Relaxed structures from a DFT study of the aqueous equilibrium [Ag(NH3)3]⁺ + NH3 ⇌ [Ag(NH3)4]⁺

They can include metastable forms and fragments. Learned potentials proposed many of the starting structures.

A dissolved species (1 Ag, 12 H and 4 N atoms, charge +1, singlet), relaxed in B3LYP-D4 in a continuum of water:
17
pbc="F F F"
Ag -0.005 0.005 -0.003
N 0.706 -2.118 -0.855
H 1.572 -2.439 -0.419
H 0.877 -2.092 -1.862
H 0.01 -2.85 -0.696
N -0.344 -0.182 2.36
H 0.511 -0.453 2.85
H -0.654 0.697 2.777
H -1.05 -0.883 2.594
N -2.045 0.657 -1.067
H -2.808 0.005 -0.873
H -1.951 0.704 -2.083
H -2.362 1.578 -0.759
N 1.682 1.645 -0.438
H 1.405 2.576 -0.123
H 2.563 1.426 0.032
H 1.894 1.724 -1.435

A dissolved species (1 Ag, 12 H and 4 N atoms, charge +1, singlet), relaxed in B3LYP-D4 in a continuum of water:
17
pbc="F F F"
Ag 0.006 -0.011 -0.013
N -0.672 -0.384 -2.273
H -1.486 -1 -2.334
H 0.067 -0.818 -2.83
H -0.925 0.485 -2.747
N 1.957 -1.299 0.485
H 2.643 -0.764 1.022
H 1.739 -2.133 1.035
H 2.432 -1.621 -0.361
N 0.488 2.313 0.315
H -0.36 2.883 0.333
H 0.975 2.483 1.198
H 1.081 2.692 -0.425
N -1.772 -0.632 1.47
H -1.427 -0.87 2.402
H -2.292 -1.445 1.132
H -2.452 0.122 1.592

A dissolved species with 12 outer waters (1 Ag, 36 H, 4 N and 12 O atoms, charge +1, singlet), relaxed in B3LYP-D4 in a continuum of water:
53
pbc="F F F"
Ag -0.588 -1.967 -1.16
N -1.06 -0.164 -2.668
H -1.445 -0.371 -3.591
H -0.107 0.191 -2.809
H -1.599 0.611 -2.274
N 1.175 -3.081 -2.32
H 2.03 -2.531 -2.184
H 1.367 -4.029 -1.993
H 1.011 -3.144 -3.327
N 0.638 -0.729 0.538
H 0.264 -0.699 1.488
H 1.566 -1.148 0.607
H 0.775 0.239 0.249
N -2.223 -3.288 -0.167
H -2.073 -4.286 -0.328
H -3.152 -3.061 -0.527
H -2.256 -3.151 0.844
O -4.103 -1.314 -2.26
H -3.131 -1.295 -2.234
H -4.319 -2.169 -2.663
O 3.519 0.967 2.427
H 3.588 0.84 3.386
H 2.658 1.441 2.293
O -1.088 1.248 3.028
H -0.931 0.55 3.682
H -1.621 0.818 2.315
O -4.861 -0.89 0.356
H -4.662 -1.124 -0.583
H -5.016 -1.738 0.8
O 3.459 -1.087 -1.632
H 3.595 -1.174 -0.655
H 4.35 -1.011 -2.006
O 1.815 0.958 -2.584
H 1.522 1.54 -1.849
H 2.391 0.274 -2.176
O -2.419 0.182 0.89
H -1.817 -0.456 0.47
H -3.323 -0.211 0.779
O 0.765 2.709 -0.66
H 1.027 3.618 -0.866
H 0.953 2.596 0.31
O 3.712 -1.387 1.07
H 4.546 -1.805 1.328
H 3.668 -0.539 1.583
O 1.202 2.34 1.992
H 1.277 3.226 2.419
H 0.388 1.926 2.376
O -2.03 2.362 -0.849
H -2.206 1.626 -0.223
H -1.06 2.502 -0.793
O 1.497 4.854 3.102
H 0.701 5.396 2.983
H 1.635 4.836 4.062
